Relaxed point defects in AlBe2Ir3 (P-3m1)

Each is one defect in a periodic cell, named by the atoms that it adds and removes. Nearby atoms may have rearranged, and its site needn't be the most stable one. Unless it was free, the lattice is the bulk crystal's, which may come from another functional.

One interstitial H atom (Al8Be16HIr24), relaxed in r2SCAN with the lattice free:
49
Lattice="8.1099 0.0006 0.0001 -0.0001 0.0096 -9.9476 -12.1644 7.0356 -9.9544" pbc="T T T"
H -10.445 6.906 -17.606
Be -6.086 5.875 -16.6
Be -1.983 5.725 -16.48
Ir -8.085 4.692 -15.82
Ir -4.055 4.697 -15.826
Al -12.159 7.039 -14.939
Al -8.098 7.039 -14.947
Ir -10.128 5.869 -14.057
Ir -6.075 5.865 -14.061
Be -8.101 4.697 -13.273
Be -4.048 4.695 -13.281
Ir -6.076 3.529 -12.455
Ir -2.021 3.525 -12.465
Be -4.048 2.357 -11.643
Be 0.008 2.36 -11.638
Be -10.129 5.867 -11.635
Be -6.076 5.871 -11.636
Ir -2.02 1.187 -10.86
Ir 2.036 1.186 -10.859
Ir -4.046 4.699 -10.856
Ir -8.107 4.702 -10.85
Al -6.076 3.529 -9.973
Al -2.016 3.525 -9.984
Ir -4.033 2.362 -9.096
Ir 0.002 2.357 -9.091
Ir -10.122 5.865 -9.101
Ir -6.074 5.867 -9.092
Be 2.069 1.344 -8.401
Be -2.031 1.181 -8.321
Be -8.094 4.691 -8.302
Be -4.057 4.679 -8.313
Ir 4.068 0.011 -7.481
Ir 8.085 0.014 -7.477
Ir -6.073 3.535 -7.479
Ir -2.018 3.514 -7.49
Be -4.044 2.352 -6.663
Be 0.005 2.362 -6.656
Ir -2.018 1.174 -5.886
Ir 2.036 1.177 -5.884
Al -2.02 3.515 -5
Al 2.04 3.506 -4.987
Ir -4.046 2.342 -4.118
Ir 0.005 2.346 -4.114
Be -2.02 1.17 -3.337
Be 2.034 1.181 -3.343
Ir 0.01 0.004 -2.509
Ir 4.061 0.005 -2.51
Al 0 0.007 -0.033
Al 4.071 0.01 -0.026
